Relaxed structures from a DFT study of interstitial H in amorphous In-Ga-Zn oxide (In:Ga:Zn = 1:2:1)

They can include metastable forms and reference structures, such as a clean host or a free molecule. Learned potentials proposed many of the starting structures, and made any amorphous part.

A periodic cell (Ga36HIn18O99Zn18, charge +1), relaxed in r2SCAN:
172
Lattice="12.8828 0 0 0 12.8828 0 0 0 12.8828" pbc="T T T"
O 11.464 0.018 0.129
O 3.661 5.601 0.314
O 3.37 2.64 0.584
Ga 1.227 9.191 0.625
Ga 4.596 7.181 0.847
Zn 4.871 1.34 0.906
O 12.702 5.23 0.86
O 9.398 6.796 0.879
In 1.709 6.303 1.003
O 6.388 6.65 1.141
In 11.027 8.068 1.228
O 10.304 10.073 1.164
In 8.257 10.295 1.243
O 8.716 2.105 1.316
O 7.009 11.912 1.338
Ga 9.359 3.874 1.446
Ga 2.37 12.006 1.446
Ga 6.217 4.775 1.491
Ga 5.309 11.161 1.529
Zn 12.231 0.987 1.62
O 2.428 10.191 1.553
O 0.292 8.053 1.763
O 4.104 12.539 1.828
O 3.197 7.512 1.98
O 7.875 4.669 2.23
O 1.085 0.114 2.272
Zn 3.266 3.748 2.363
Zn 8.148 6.876 2.369
O 5.305 9.562 2.396
O 5.927 1.683 2.493
Ga 12.539 4.426 2.579
Ga 7.724 1.387 2.699
O 1.719 4.919 2.661
O 10.626 3.981 2.757
O 4.939 4.721 2.824
O 8.062 8.969 2.848
O 12.808 2.589 2.893
Zn 3.419 9.15 2.921
O 11.12 0.434 3.263
O 11.089 8.017 3.361
Ga 1.37 1.581 3.478
O 3.01 2.317 3.625
Ga 12.856 8.537 3.564
O 8.108 12.816 3.84
Zn 4.622 1.233 3.918
Ga 6.425 9.034 3.856
Zn 12.604 11.941 3.91
O 0.554 10.221 3.968
In 10.738 2.328 4.095
O 8.478 2.525 4.117
O 12.379 5.436 4.138
O 8.81 6.467 4.075
O 10.734 10.805 4.056
Zn 8.267 4.468 4.269
O 5.4 7.546 4.344
Ga 5.142 5.708 4.367
Ga 9.828 12.313 4.379
In 9.604 9.133 4.477
In 1.545 5.707 4.612
Zn 10.71 6.188 4.65
O 1.111 7.721 4.786
O 3.386 9.565 4.807
O 5.972 10.63 4.827
O 3.553 12.643 4.802
O 0.681 0.651 4.898
O 6.62 5.093 5.32
O 3.547 5.868 5.372
O 7.659 8.787 5.432
Ga 4.281 11.079 5.408
O 9.973 0.742 5.741
In 7.757 1.097 5.675
O 5.579 1.749 5.657
O 1.417 3.969 5.815
In 1.409 9.575 5.833
Ga 2.087 0.163 5.977
O 11.314 2.947 6.001
O 9.389 4.984 5.998
O 10.231 7.755 6.005
In 8.114 6.75 6.073
In 4.063 7.862 6.059
O 9.021 11.086 6.079
Ga 7.235 10.645 6.179
Zn 6.286 3.522 6.456
O 1.349 11.52 6.6
O 6.697 12.493 6.803
In 3.072 3.433 6.897
Ga 0.008 3.522 6.869
Ga 4.894 0.578 7.029
Ga 11.256 1.176 7.096
O 3.075 1.321 7.093
O 7.874 2.64 7.141
O 12.578 9.336 7.088
O 4.263 11.579 7.214
Ga 9.983 3.886 7.307
O 2.899 9.055 7.334
O 5.451 7.19 7.438
O 0.159 1.744 7.506
Ga 10.994 8.503 7.462
O 4.847 3.982 7.597
O 11.319 12.297 7.729
O 11.858 4.691 7.847
O 6.8 9.979 7.837
Ga 9.684 11.436 7.768
O 8.08 7.162 8.159
In 0.031 11.073 8.195
O 10.236 2.199 8.304
Ga 6.607 8.274 8.383
O 10.153 9.81 8.534
O 1.854 3.765 8.617
Zn 5.158 5.583 8.553
Ga 3.242 10.381 8.632
O 5.526 0.937 8.857
In 8.233 1.696 8.945
O 11.078 7.374 8.941
In 6.237 11.706 8.889
O 8.561 12.459 8.895
O 9.361 4.477 9.007
Ga 12.073 5.884 9.216
O 1.807 11.404 9.228
In 1.136 1.726 9.316
Ga 8.333 5.888 9.479
O 0.922 6.463 9.636
Ga 2.215 5.09 9.84
O 6.624 5.275 9.841
O 4.461 11.083 9.843
O 3.773 6.07 9.871
Zn 10.675 3.352 10.001
O 5.884 8.381 10.049
O 2.859 8.883 10.026
O 0.042 9.504 10.112
O 12.845 0.08 10.335
Ga 4.546 1.57 10.306
O 12.511 2.716 10.433
In 10.904 8.864 10.445
O 2.733 1.326 10.528
Ga 4.189 7.733 10.535
Ga 1.241 8.131 10.452
O 4.603 3.395 10.644
O 7.561 2.513 10.732
O 7.015 10.984 10.691
Zn 8.872 11.511 10.672
O 11.507 5.139 10.814
Ga 6.384 3.886 10.981
O 10.232 1.666 11.12
O 8.806 6.609 11.088
In 0.947 11.329 11.111
H 9.718 0.808 11.164
O 10.474 10.705 11.234
O 2 4.348 11.522
Zn 3.938 11.91 11.487
Ga 11.992 1.143 11.574
Ga 6.066 9.571 11.574
O 5.139 0.703 11.883
O 8.53 0.004 11.975
In 12.86 4.008 12.077
Ga 10.27 5.967 12.083
O 11.295 7.602 12.077
O 4.757 8.172 12.223
Zn 6.706 12.393 12.207
Zn 8.516 1.898 12.339
Ga 3.793 4.028 12.256
O 1.567 7.837 12.285
Zn 2.086 1.505 12.416
O 2.281 12.351 12.468
Zn 7.748 7.24 12.583
O 7.548 9.115 12.594
O 5.121 10.85 12.594
O 9.957 4.215 12.66
O 5.888 3.968 12.78
O 0.077 10.456 12.812
O 0.245 2.03 12.881
Ga 11.199 11.134 12.867

A periodic cell (Ga36HIn18O99Zn18, charge +1), relaxed in HSE06:
172
Lattice="12.8828 0 0 0 12.8828 0 0 0 12.8828" pbc="T T T"
O 11.448 0.015 0.141
O 3.639 5.568 0.329
O 3.365 2.625 0.576
Ga 1.204 9.192 0.621
Ga 4.588 7.143 0.825
Zn 4.853 1.322 0.908
O 12.736 5.209 0.868
O 9.395 6.806 0.886
In 1.708 6.307 1.019
O 6.379 6.638 1.148
In 11.011 8.076 1.225
O 10.291 10.07 1.16
In 8.248 10.248 1.242
O 8.703 2.124 1.322
O 7.017 11.863 1.287
Ga 2.367 11.991 1.423
Ga 9.37 3.879 1.463
Ga 6.225 4.769 1.491
Ga 5.313 11.144 1.498
Zn 12.232 0.985 1.625
O 2.398 10.183 1.56
O 0.269 8.057 1.758
O 4.102 12.512 1.786
O 3.204 7.51 1.958
O 7.88 4.67 2.235
O 1.096 0.113 2.25
Zn 3.275 3.761 2.368
Zn 8.158 6.861 2.383
O 5.317 9.583 2.416
O 5.931 1.667 2.485
Ga 12.559 4.418 2.588
Ga 7.726 1.426 2.722
O 1.73 4.933 2.678
O 10.645 3.963 2.761
O 4.957 4.721 2.832
O 12.827 2.586 2.892
O 8.063 8.958 2.857
Zn 3.435 9.147 2.901
O 11.125 0.452 3.286
O 11.079 8.028 3.355
Ga 1.383 1.569 3.458
O 3.016 2.309 3.603
Ga 12.845 8.537 3.559
O 8.11 12.845 3.847
Zn 4.632 1.245 3.928
Ga 6.437 9.037 3.867
Zn 12.606 11.944 3.922
O 0.53 10.212 3.984
In 10.741 2.337 4.11
O 8.487 2.535 4.136
O 12.391 5.435 4.136
O 8.825 6.454 4.088
O 10.707 10.819 4.053
Zn 8.262 4.473 4.293
Ga 5.155 5.717 4.372
O 5.431 7.55 4.357
Ga 9.824 12.333 4.381
In 9.613 9.142 4.478
In 1.549 5.716 4.619
Zn 10.728 6.199 4.651
O 1.089 7.719 4.781
O 3.391 9.554 4.797
O 3.571 12.621 4.768
O 0.712 0.642 4.884
O 5.986 10.611 4.85
O 6.621 5.094 5.334
O 3.547 5.916 5.337
O 7.694 8.791 5.438
Ga 4.29 11.065 5.394
O 9.977 0.757 5.748
In 7.761 1.089 5.695
O 5.592 1.726 5.655
In 1.416 9.56 5.821
Ga 2.122 0.139 5.942
O 1.436 4.008 5.852
O 11.336 2.959 6.002
O 9.399 4.99 6.023
O 10.253 7.775 6.007
In 4.069 7.868 6.048
In 8.152 6.76 6.076
O 9.024 11.111 6.089
Ga 7.25 10.649 6.194
Zn 6.276 3.507 6.461
O 1.371 11.508 6.572
O 6.699 12.485 6.818
In 3.052 3.392 6.931
Ga 0.022 3.533 6.878
Ga 4.905 0.562 7.027
Ga 11.255 1.203 7.103
O 3.092 1.305 7.052
O 12.596 9.346 7.093
O 7.827 2.592 7.172
O 4.258 11.575 7.189
Ga 10.047 3.937 7.334
O 2.9 9.056 7.315
O 5.426 7.219 7.448
O 0.159 1.764 7.525
Ga 11.013 8.517 7.468
O 4.817 4.007 7.554
O 11.333 12.319 7.725
O 6.823 9.984 7.849
Ga 9.701 11.452 7.768
O 11.876 4.714 7.85
In 0.044 11.098 8.143
O 8.063 7.152 8.153
O 10.24 2.236 8.299
Ga 6.605 8.28 8.372
Zn 5.143 5.591 8.529
O 10.183 9.831 8.53
O 1.843 3.756 8.631
Ga 3.226 10.373 8.617
O 5.489 0.908 8.861
O 11.092 7.395 8.95
In 6.222 11.699 8.89
O 8.583 12.473 8.889
In 8.267 1.695 8.958
O 9.389 4.514 9.015
Ga 12.066 5.896 9.237
O 1.78 11.379 9.218
In 1.097 1.747 9.347
Ga 8.312 5.885 9.479
O 0.919 6.459 9.65
Ga 2.209 5.09 9.842
O 6.609 5.262 9.813
O 4.444 11.08 9.815
O 3.766 6.062 9.863
Zn 10.648 3.368 10.048
O 5.883 8.393 10.035
O 2.862 8.861 10.013
O 0.054 9.493 10.138
Ga 4.526 1.549 10.308
O 12.844 0.097 10.357
In 10.931 8.885 10.446
O 2.712 1.331 10.517
O 12.488 2.73 10.452
Ga 4.197 7.725 10.513
Ga 1.25 8.124 10.463
O 7.573 2.549 10.712
O 4.599 3.37 10.654
O 7.005 10.997 10.691
Zn 8.87 11.532 10.661
O 11.514 5.152 10.836
Ga 6.367 3.89 10.967
O 10.225 1.661 11.117
O 8.769 6.565 11.104
In 0.921 11.329 11.095
H 9.663 0.828 11.234
O 10.449 10.695 11.251
O 1.997 4.334 11.511
Zn 3.943 11.882 11.482
Ga 11.967 1.144 11.588
Ga 6.074 9.557 11.563
O 8.519 0.063 11.921
O 5.132 0.679 11.875
In 12.869 4.007 12.084
Ga 10.252 5.973 12.084
O 11.254 7.615 12.078
O 4.784 8.113 12.2
Zn 6.716 12.389 12.193
Zn 8.495 1.947 12.341
Ga 3.78 4.008 12.255
O 1.56 7.835 12.297
Zn 2.073 1.486 12.41
O 2.271 12.323 12.445
Zn 7.73 7.226 12.592
O 7.551 9.103 12.579
O 5.094 10.793 12.58
O 9.956 4.227 12.678
O 5.892 3.986 12.77
O 0.066 10.46 12.801
O 0.234 2.028 12.873
Ga 11.19 11.133 12.871

A periodic cell (Ga36HIn18O99Zn18, charge -1), relaxed in r2SCAN:
172
Lattice="12.8828 0 0 0 12.8828 0 0 0 12.8828" pbc="T T T"
O 12.851 10.599 -0.001
O 11.215 0.153 0.08
O 3.675 5.677 0.261
Ga 1.326 9.326 0.397
O 3.347 2.722 0.583
O 12.695 5.252 0.822
O 9.416 6.921 0.81
Ga 4.605 7.253 0.822
Zn 4.772 1.369 0.916
In 1.703 6.38 0.999
O 6.4 6.699 1.079
In 11.068 8.222 1.145
O 10.228 10.155 1.119
In 8.183 10.483 1.08
O 8.692 1.877 1.334
Ga 9.255 3.683 1.319
Ga 6.221 4.818 1.427
Ga 2.324 12.038 1.492
Zn 12.208 1.04 1.568
O 0.347 8.185 1.635
O 2.38 10.234 1.628
Ga 5.29 11.278 1.69
O 6.971 12.065 1.776
O 3.233 7.54 1.994
O 4.029 12.601 2.001
O 7.891 4.647 2.118
O 1.013 0.14 2.287
Zn 8.201 6.902 2.306
Zn 3.289 3.791 2.351
O 5.279 9.616 2.428
Ga 7.564 0.92 2.508
O 5.905 1.71 2.459
O 10.615 3.857 2.547
Ga 12.478 4.414 2.499
O 1.739 4.95 2.606
O 8.035 9.015 2.74
O 4.976 4.762 2.804
O 12.843 2.612 2.851
Zn 3.394 9.185 2.942
O 11.133 0.434 3.254
O 11.141 8.049 3.263
Ga 0.025 8.616 3.43
Ga 1.377 1.624 3.466
O 3.039 2.317 3.599
Ga 6.443 9.045 3.832
Zn 12.608 11.996 3.826
Zn 4.682 1.328 3.943
O 8.849 6.418 4.015
O 0.549 10.283 3.963
O 10.726 10.801 4.032
O 8.128 12.844 3.997
In 10.665 2.334 4.063
O 12.349 5.41 4.062
O 8.541 2.592 4.201
Zn 8.268 4.467 4.199
In 9.617 9.107 4.339
Ga 5.178 5.727 4.366
O 5.394 7.571 4.38
In 1.525 5.732 4.535
Ga 9.844 12.29 4.466
O 1.135 7.75 4.646
Zn 10.734 6.164 4.679
O 3.385 9.616 4.835
O 0.788 0.648 4.886
O 6.002 10.592 4.874
O 6.673 5.15 5.327
O 3.555 5.817 5.35
O 3.882 12.751 5.282
O 7.733 8.784 5.378
O 5.668 1.97 5.609
Ga 4.353 10.993 5.6
In 7.818 1.211 5.724
O 10.035 0.756 5.753
O 1.443 4.018 5.758
In 1.381 9.596 5.795
O 11.399 2.953 5.919
O 10.272 7.761 5.93
In 8.176 6.752 6.045
Ga 2.096 0.261 6.092
O 9.452 5.011 6.074
In 4 7.829 6.078
O 9.043 11.168 6.101
Ga 7.292 10.653 6.19
Zn 6.445 3.622 6.57
O 1.467 11.544 6.629
Ga 0.047 3.53 6.805
O 6.559 12.532 6.764
Ga 4.915 0.787 6.873
In 3.125 3.603 6.85
O 12.549 9.416 7.029
Ga 11.333 1.188 7.054
O 3.086 1.489 7.097
O 7.902 2.598 7.312
O 2.654 8.819 7.3
O 0.257 1.741 7.438
Ga 10.098 3.917 7.385
Ga 11.021 8.504 7.405
O 4.359 10.986 7.446
O 5.382 7.237 7.512
O 4.907 4.053 7.595
O 11.413 12.294 7.686
O 11.914 4.727 7.78
Ga 9.762 11.451 7.784
O 6.999 9.983 7.882
O 8.041 7.101 8.136
O 10.396 2.245 8.249
In 0.114 11.083 8.22
Ga 6.623 8.29 8.381
O 10.155 9.778 8.483
O 1.878 3.826 8.568
Zn 5.235 5.591 8.637
Ga 3.206 10.113 8.706
O 5.215 0.783 8.786
In 5.978 11.645 8.783
O 11.108 7.36 8.879
O 8.702 12.469 8.909
In 8.576 1.681 9.13
O 9.44 4.497 9.105
Ga 12.057 5.845 9.213
O 1.89 11.317 9.246
In 1.105 1.826 9.306
Ga 8.337 5.885 9.501
O 0.913 6.412 9.618
Ga 2.243 5.102 9.835
O 6.694 5.15 9.894
O 2.874 8.613 9.868
O 3.855 5.976 9.987
O 5.958 8.315 10.087
O 0.06 9.479 10.073
O 4.443 10.759 10.119
O 12.88 0.063 10.33
Ga 4.456 1.557 10.268
O 12.447 2.778 10.396
Ga 1.218 8.083 10.428
In 10.918 8.89 10.369
O 2.646 1.372 10.533
Zn 10.393 3.53 10.544
O 4.599 3.364 10.618
Ga 4.25 7.669 10.576
O 6.927 11.169 10.566
Zn 8.823 11.487 10.634
O 7.346 2.156 10.695
O 11.526 5.223 10.881
O 10.086 1.646 11.005
Ga 6.433 3.68 10.963
O 8.83 6.719 11.049
O 10.493 10.752 11.128
In 1.034 11.33 11.163
Ga 11.882 1.179 11.4
O 2.029 4.319 11.497
Ga 5.929 9.747 11.461
Zn 3.862 11.837 11.617
O 5.024 0.723 11.885
H 2.258 10.08 11.921
O 11.308 7.683 12.027
Zn 6.623 12.549 12.043
In 0.028 4.025 12.051
Ga 10.253 6.069 12.115
Ga 3.848 4.084 12.225
O 1.52 7.75 12.236
O 4.664 8.332 12.233
Zn 2.036 1.598 12.419
O 9.827 4.252 12.545
Zn 7.738 7.401 12.511
O 7.444 9.252 12.483
O 8.459 12.186 12.485
Zn 9.281 1.019 12.628
O 2.289 12.529 12.576
O 5.854 3.986 12.739
O 5.278 11.048 12.734
O 0.147 2.025 12.823
Ga 11.113 11.204 12.801

A periodic cell (Ga36HIn18O99Zn18, charge -1), relaxed in HSE06:
172
Lattice="12.8828 0 0 0 12.8828 0 0 0 12.8828" pbc="T T T"
O 11.209 0.15 0.099
O 3.659 5.663 0.263
Ga 1.303 9.328 0.399
O 3.345 2.717 0.578
O 12.726 5.238 0.836
O 9.414 6.929 0.81
Ga 4.598 7.232 0.798
Zn 4.751 1.354 0.907
In 1.704 6.387 1.01
O 6.39 6.692 1.073
In 11.055 8.23 1.136
O 10.224 10.157 1.11
In 8.187 10.466 1.067
O 8.69 1.868 1.346
Ga 9.263 3.67 1.332
Ga 6.228 4.82 1.418
Ga 2.319 12.031 1.472
Zn 12.213 1.047 1.583
O 0.325 8.189 1.63
O 2.36 10.231 1.619
Ga 5.299 11.271 1.675
O 6.99 12.022 1.796
O 3.237 7.544 1.971
O 4.027 12.578 1.964
O 7.896 4.643 2.11
O 1.022 0.133 2.285
Zn 8.222 6.902 2.316
O 5.909 1.673 2.439
Zn 3.294 3.806 2.353
O 5.285 9.632 2.442
Ga 7.557 0.879 2.483
O 10.635 3.822 2.545
Ga 12.49 4.407 2.509
O 1.754 4.972 2.622
O 8.037 9.008 2.738
O 12.876 2.615 2.848
O 4.995 4.765 2.804
Zn 3.405 9.187 2.922
O 11.127 8.064 3.244
O 11.148 0.45 3.288
Ga 0.007 8.618 3.424
Ga 1.394 1.616 3.456
O 3.051 2.312 3.58
Ga 6.458 9.053 3.833
Zn 12.624 12.004 3.838
Zn 4.7 1.351 3.945
O 8.861 6.405 4.027
O 0.528 10.274 3.974
O 10.697 10.809 4.034
O 8.141 12.879 4.001
In 10.66 2.34 4.085
O 12.356 5.405 4.066
Zn 8.249 4.479 4.198
O 8.57 2.625 4.255
In 9.625 9.107 4.332
Ga 5.184 5.745 4.359
O 5.428 7.582 4.387
In 1.529 5.743 4.54
Ga 9.845 12.304 4.478
O 1.106 7.747 4.638
Zn 10.744 6.149 4.715
O 3.394 9.605 4.826
O 0.827 0.648 4.885
O 6.02 10.579 4.892
O 6.673 5.162 5.328
O 3.554 5.875 5.304
O 3.907 12.729 5.27
O 7.767 8.788 5.377
O 5.682 1.954 5.602
Ga 4.365 10.974 5.594
In 7.829 1.221 5.729
O 10.039 0.762 5.768
O 1.458 4.067 5.807
In 1.388 9.575 5.779
O 11.412 2.964 5.922
O 10.291 7.777 5.929
In 8.197 6.762 6.043
Ga 2.141 0.229 6.061
O 9.472 5.037 6.113
In 4.009 7.831 6.07
O 9.044 11.195 6.119
Ga 7.307 10.656 6.202
Zn 6.426 3.619 6.557
O 1.489 11.526 6.599
Ga 0.047 3.545 6.811
O 6.56 12.525 6.776
Ga 4.94 0.774 6.867
In 3.096 3.553 6.903
O 12.567 9.415 7.025
Ga 11.331 1.212 7.064
O 3.107 1.464 7.069
O 7.842 2.562 7.334
O 2.658 8.815 7.279
Ga 10.127 3.954 7.418
Ga 11.036 8.513 7.406
O 4.351 10.967 7.435
O 0.246 1.772 7.463
O 4.876 4.086 7.546
O 5.362 7.255 7.52
O 11.435 12.312 7.684
O 11.926 4.738 7.803
Ga 9.784 11.47 7.788
O 6.99 9.979 7.88
O 8.025 7.09 8.129
O 10.371 2.265 8.239
In 0.129 11.091 8.168
Ga 6.62 8.288 8.373
O 10.183 9.796 8.478
O 1.873 3.815 8.603
Zn 5.214 5.594 8.626
Ga 3.189 10.104 8.691
O 5.193 0.763 8.786
In 5.942 11.623 8.774
O 11.121 7.378 8.884
O 8.745 12.487 8.921
In 8.566 1.684 9.122
O 9.446 4.511 9.124
Ga 12.053 5.858 9.237
O 1.866 11.305 9.228
In 1.06 1.839 9.336
Ga 8.315 5.878 9.498
O 0.91 6.412 9.641
O 2.87 8.601 9.85
Ga 2.236 5.104 9.851
O 6.68 5.128 9.866
O 3.847 5.977 9.989
O 5.959 8.315 10.078
O 0.07 9.474 10.08
O 4.425 10.748 10.103
Ga 4.431 1.542 10.262
O 12.877 0.082 10.362
O 12.427 2.793 10.423
Ga 1.226 8.086 10.44
In 10.945 8.911 10.363
O 2.624 1.379 10.518
O 6.916 11.158 10.538
O 4.592 3.344 10.622
Zn 10.371 3.541 10.583
Ga 4.253 7.673 10.556
Zn 8.817 11.493 10.63
O 7.361 2.173 10.688
O 11.527 5.236 10.902
O 10.086 1.651 11.025
Ga 6.418 3.674 10.953
O 8.792 6.678 11.062
O 10.477 10.741 11.14
In 1.019 11.328 11.144
Ga 11.872 1.189 11.427
O 2.02 4.314 11.503
Ga 5.94 9.735 11.451
Zn 3.854 11.806 11.621
O 5.01 0.709 11.868
H 2.253 10.091 11.893
O 11.269 7.698 12.022
Zn 6.606 12.533 11.999
In 0.028 4.031 12.063
Ga 10.234 6.076 12.113
Ga 3.842 4.073 12.226
O 1.518 7.759 12.248
O 4.676 8.313 12.215
Zn 2.026 1.592 12.41
Zn 7.724 7.395 12.518
O 7.447 9.249 12.476
O 8.433 12.186 12.478
Zn 9.275 1.005 12.636
O 9.839 4.257 12.568
O 2.278 12.522 12.562
O 5.85 4.004 12.726
O 5.29 11.034 12.722
O 0.139 2.033 12.827
Ga 11.111 11.207 12.798
O 12.845 10.599 12.862

A periodic cell (Ga36HIn18O99Zn18, charge -1), relaxed in r2SCAN:
172
Lattice="12.8828 0 0 0 12.8828 0 0 0 12.8828" pbc="T T T"
O 11.351 0.117 0.107
O 3.664 5.585 0.353
Ga 1.323 9.322 0.404
O 3.375 2.671 0.607
Zn 4.842 1.33 0.942
O 12.696 5.252 0.858
O 9.478 6.784 0.852
Ga 4.611 7.172 0.864
O 10.264 9.982 0.867
In 1.691 6.357 0.999
O 6.394 6.625 1.106
In 11.104 8.113 1.115
O 8.726 2.026 1.317
Ga 9.367 3.791 1.375
Ga 6.23 4.771 1.494
In 8.373 10.486 1.487
Ga 2.374 12.044 1.497
Zn 12.278 0.998 1.553
O 6.929 11.963 1.619
O 0.346 8.169 1.658
O 2.26 10.244 1.726
Ga 5.289 11.161 1.668
O 4.091 12.56 1.946
O 3.206 7.501 1.994
O 7.916 4.648 2.182
O 1.092 0.17 2.347
Zn 3.307 3.825 2.327
Zn 8.177 6.815 2.314
O 5.897 1.795 2.514
O 5.201 9.539 2.467
Ga 12.509 4.428 2.557
Ga 7.674 1.414 2.733
O 10.623 3.921 2.717
O 1.713 4.936 2.651
O 7.89 8.769 2.773
O 12.805 2.586 2.862
O 4.98 4.759 2.866
Zn 3.329 9.137 2.94
O 11.149 0.3 3.333
O 11.104 8.035 3.265
Ga 12.853 8.615 3.442
O 9.655 10.743 3.371
Ga 1.424 1.709 3.485
O 3.068 2.407 3.638
Ga 6.365 8.981 3.862
Zn 12.801 12.161 3.891
O 7.988 0.053 3.969
Zn 4.657 1.284 3.971
In 10.719 2.261 4.071
O 8.504 2.561 4.145
O 12.382 5.429 4.127
O 8.849 6.449 4.07
O 0.162 10.307 4.114
Zn 8.294 4.473 4.25
In 9.477 8.939 4.32
Ga 5.147 5.69 4.444
Ga 9.697 12.245 4.356
O 5.354 7.53 4.451
In 1.544 5.748 4.582
O 1.131 7.799 4.649
Zn 10.733 6.143 4.691
O 3.321 9.621 4.811
O 0.771 0.795 4.927
O 5.974 10.569 4.877
O 3.609 12.689 4.88
O 6.655 5.081 5.373
O 3.522 5.865 5.413
Ga 4.29 11.076 5.434
O 7.646 8.732 5.465
O 10.008 0.696 5.717
O 5.606 1.771 5.736
In 7.785 1.125 5.795
O 1.447 3.99 5.79
In 1.347 9.626 5.802
O 11.378 2.916 5.936
Ga 2.116 0.207 6.033
O 9.428 4.964 6.032
O 10.251 7.741 5.952
In 8.134 6.708 6.099
In 4.023 7.869 6.122
O 9.101 11.072 6.071
Ga 7.287 10.613 6.194
Zn 6.378 3.51 6.597
O 1.284 11.58 6.561
Ga 0.045 3.495 6.831
O 6.717 12.442 6.833
In 3.103 3.461 6.888
Ga 11.319 1.148 7.047
Ga 4.903 0.558 7.066
O 3.101 1.351 7.135
O 12.573 9.356 7.092
O 4.262 11.545 7.247
O 7.912 2.576 7.317
Ga 10.079 3.89 7.342
O 2.824 9.086 7.296
Ga 11.001 8.495 7.418
O 0.223 1.725 7.483
O 4.864 4.045 7.581
O 5.352 7.22 7.589
O 11.348 12.283 7.738
O 11.91 4.713 7.777
Ga 9.712 11.422 7.803
O 6.851 9.956 7.873
O 10.382 2.225 8.247
O 8.034 7.078 8.18
In 0.063 11.071 8.252
Ga 6.615 8.262 8.442
O 10.12 9.753 8.489
O 1.895 3.765 8.611
Zn 5.199 5.545 8.671
Ga 3.26 10.339 8.661
O 5.447 0.846 8.889
O 11.111 7.36 8.891
In 6.244 11.692 8.929
O 8.603 12.424 8.949
O 9.427 4.469 9.044
In 8.551 1.673 9.158
Ga 12.114 5.878 9.182
O 1.855 11.41 9.208
In 1.157 1.718 9.322
Ga 8.331 5.832 9.524
O 0.974 6.436 9.575
Ga 2.246 5.07 9.86
O 6.688 5.08 9.878
O 2.945 8.723 9.868
O 4.475 10.998 9.912
O 3.846 5.985 10.028
O 0.111 9.476 10.056
Zn 10.648 3.409 10.187
O 6.007 8.316 10.166
O 0.019 0.056 10.351
Ga 4.55 1.489 10.364
O 12.531 2.722 10.409
Ga 1.306 8.109 10.405
In 10.972 8.902 10.389
O 2.73 1.321 10.548
Ga 4.267 7.702 10.575
O 4.649 3.315 10.674
O 7.006 11.013 10.737
O 11.563 5.165 10.8
Zn 8.873 11.518 10.763
O 10.142 1.653 10.943
O 7.533 2.234 10.877
Ga 6.461 3.687 11.047
O 10.611 10.823 11.016
O 8.799 6.588 11.113
In 1.07 11.329 11.17
Ga 11.882 1.134 11.456
O 2.02 4.309 11.528
Zn 3.914 11.818 11.578
Ga 6.105 9.591 11.679
O 5.148 0.641 11.949
H 2.315 10.086 11.944
O 11.318 7.599 11.978
In 12.87 4 12.083
Ga 10.298 5.976 12.076
O 1.539 7.75 12.232
Ga 3.839 4.035 12.252
O 4.712 8.231 12.272
Zn 8.902 1.37 12.388
Zn 2.066 1.577 12.422
Zn 6.7 12.34 12.378
O 8.619 12.36 12.494
O 10.069 4.198 12.637
Zn 7.852 7.394 12.612
O 2.32 12.511 12.581
O 5.16 10.876 12.712
Ga 11.126 11.213 12.749
O 0.2 2.032 12.847
O 5.873 3.941 12.807
O 7.545 9.229 12.77
O 12.866 10.556 12.832
